Relaxed structures: I4/mmm Bi2O2Se(101) on Pnnm Bi2O2S(011)

2 cells of Bi2O2Se(101) on 1 of Bi2O2S(011), with [010] along [100]; the film is strained by −0.4% and −2.4% in the plane and +1.3% along its normal. The learned potential PET-MAD placed the film on the substrate, for up to three pairs of terminations. DFT then relaxed up to 6 Å on each side of the interface, with the rest of the substrate held and the rest of the film rigid, and the same atoms of each slab alone.

The interface (52 Bi, 52 O, 14 S and 12 Se atoms), relaxed in r2SCAN+rVV10:
130
Lattice="3.8705 0 0 0 12.5233 0 0 0 60.48" pbc="T T F"
Bi 1.623 3.752 7.009
Bi 0.309 10.02 7.006
O 3.711 2.484 7.137
O 2.091 8.745 7.13
S 0.035 5.553 8.177
S 1.916 11.811 8.174
O 1.766 2.826 8.948
O 0.169 9.087 8.945
Bi 3.677 1.646 9.148
Bi 2.125 7.905 9.14
Bi 1.602 4.603 10.579
Bi 0.339 10.862 10.578
O 3.691 3.263 10.832
O 2.115 9.522 10.833
S 1.966 0.337 11.815
S 3.84 6.598 11.817
O 1.712 3.803 12.681
O 0.223 10.064 12.681
Bi 3.556 2.601 13.067
Bi 2.25 8.863 13.067
Bi 1.621 5.611 14.113
Bi 0.315 11.873 14.113
O 3.647 4.41 14.5
O 2.159 10.671 14.5
S 1.935 1.563 15.416
S 0 7.824 15.416
O 1.712 4.978 16.332
O 0.223 11.239 16.332
Bi 3.556 3.776 16.718
Bi 2.25 10.037 16.718
Bi 0.315 0.524 17.765
Bi 1.621 6.786 17.765
O 3.647 5.584 18.151
O 2.159 11.846 18.151
S 1.935 2.737 19.067
S 0 8.999 19.067
O 1.712 6.152 19.983
O 0.223 12.414 19.983
Bi 3.556 4.95 20.37
Bi 2.25 11.212 20.37
Bi 0.315 1.699 21.416
Bi 1.621 7.961 21.416
O 2.159 0.497 21.802
O 3.647 6.759 21.802
S 1.935 3.912 22.718
S 0 10.174 22.718
O 0.223 1.065 23.634
O 1.712 7.327 23.634
Bi 3.556 6.125 24.021
Bi 2.25 12.387 24.021
Bi 0.315 2.874 25.067
Bi 1.621 9.136 25.067
O 2.159 1.672 25.454
O 3.647 7.934 25.454
S 1.924 5.088 26.365
S 0.01 11.349 26.364
O 0.188 2.238 27.281
O 1.748 8.5 27.281
Bi 2.208 1.036 27.655
Bi 3.598 7.299 27.656
Bi 0.222 4.04 28.715
Bi 1.714 10.302 28.715
O 2.083 2.842 29.084
O 3.722 9.105 29.085
S 1.916 6.251 30.012
S 0.016 12.512 30.012
O 0.112 3.377 30.912
O 1.824 9.638 30.912
Bi 2.088 2.172 31.268
Bi 3.721 8.434 31.269
Bi 0.107 5.147 32.393
Bi 1.83 11.409 32.393
O 2.009 3.956 32.757
O 3.796 10.218 32.758
Se 0.011 1.11 33.701
Se 1.923 7.373 33.702
O 0.048 4.525 34.605
O 1.888 10.786 34.604
Bi 1.995 3.329 34.965
Bi 3.814 9.59 34.965
Bi 1.907 0.011 36.15
Bi 0.031 6.272 36.15
O 1.956 5.077 36.499
O 3.85 11.339 36.5
Se 0.003 2.233 37.428
Se 1.931 8.495 37.429
O 0 5.643 38.35
O 1.935 11.905 38.35
Bi 1.936 4.441 38.711
Bi 0 10.702 38.711
Bi 1.936 1.15 39.881
Bi 0.001 7.411 39.881
O 1.936 6.203 40.241
O 0 12.465 40.241
Se 0 3.359 41.17
Se 1.935 9.62 41.17
O 1.935 0.53 42.099
O 0 6.792 42.099
Bi 1.936 5.589 42.46
Bi 0 11.851 42.46
Bi 1.936 2.298 43.63
Bi 0.001 8.56 43.63
O 0 1.09 43.99
O 1.936 7.352 43.99
Se 0 4.507 44.919
Se 1.935 10.769 44.919
O 1.935 1.679 45.848
O 0 7.94 45.848
Bi 0 0.476 46.208
Bi 1.936 6.738 46.208
Bi 1.936 3.447 47.378
Bi 0.001 9.709 47.378
O 0 2.239 47.738
O 1.936 8.5 47.738
Se 0 5.656 48.668
Se 1.935 11.918 48.668
O 1.936 2.784 49.592
O 0.001 9.046 49.592
Bi 0.003 1.511 49.862
Bi 1.938 7.773 49.862
Bi 1.932 4.45 51.314
Bi 3.867 10.712 51.314
O 0 3.235 51.512
O 1.935 9.497 51.512
Se 1.944 0.46 52.411
Se 0.009 6.722 52.411
O 1.935 3.625 53.331
O 3.87 9.887 53.331
Bi 3.857 2.389 53.498
Bi 1.921 8.651 53.498

The strained slab of I4/mmm Bi2O2Se(101) alone (24 Bi, 24 O and 12 Se atoms), relaxed in r2SCAN+rVV10:
60
Lattice="3.8705 0 0 0 12.5233 0 0 0 34.56" pbc="T T F"
Bi 3.867 5.499 6.817
Bi 1.931 11.761 6.817
O 1.936 4.258 6.993
O 0 10.519 6.992
Se 0.001 1.137 7.883
Se 1.937 7.398 7.883
O 0 4.648 8.806
O 1.936 10.91 8.805
Bi 1.934 3.46 9.002
Bi 3.869 9.722 9.002
Bi 1.936 0.115 10.472
Bi 0.001 6.377 10.472
O 1.936 5.104 10.724
O 0 11.366 10.724
Se 0.001 2.225 11.686
Se 1.936 8.486 11.686
O 0.001 5.642 12.582
O 1.936 11.904 12.582
Bi 1.936 4.44 12.942
Bi 0.001 10.701 12.942
Bi 1.936 1.149 14.112
Bi 0.001 7.411 14.112
O 1.936 6.202 14.472
O 0.001 12.464 14.472
Se 0 3.358 15.402
Se 1.936 9.62 15.402
O 1.936 0.529 16.331
O 0.001 6.791 16.331
Bi 1.936 5.588 16.691
Bi 0.001 11.85 16.691
Bi 1.936 2.298 17.861
Bi 0.001 8.559 17.861
O 0.001 1.089 18.221
O 1.936 7.351 18.221
Se 0 4.507 19.15
Se 1.936 10.768 19.15
O 1.936 1.678 20.079
O 0.001 7.939 20.079
Bi 0.001 0.475 20.44
Bi 1.936 6.737 20.44
Bi 1.936 3.446 21.61
Bi 0.001 9.708 21.61
O 0.001 2.238 21.97
O 1.936 8.5 21.97
Se 0 5.655 22.899
Se 1.936 11.917 22.899
O 1.937 2.783 23.823
O 0.002 9.045 23.823
Bi 0.003 1.51 24.094
Bi 1.939 7.772 24.094
Bi 1.933 4.45 25.545
Bi 3.868 10.711 25.545
O 0 3.234 25.744
O 1.936 9.496 25.744
Se 1.945 0.46 26.642
Se 0.01 6.721 26.642
O 1.935 3.625 27.563
O 0 9.886 27.563
Bi 3.857 2.388 27.73
Bi 1.922 8.65 27.73
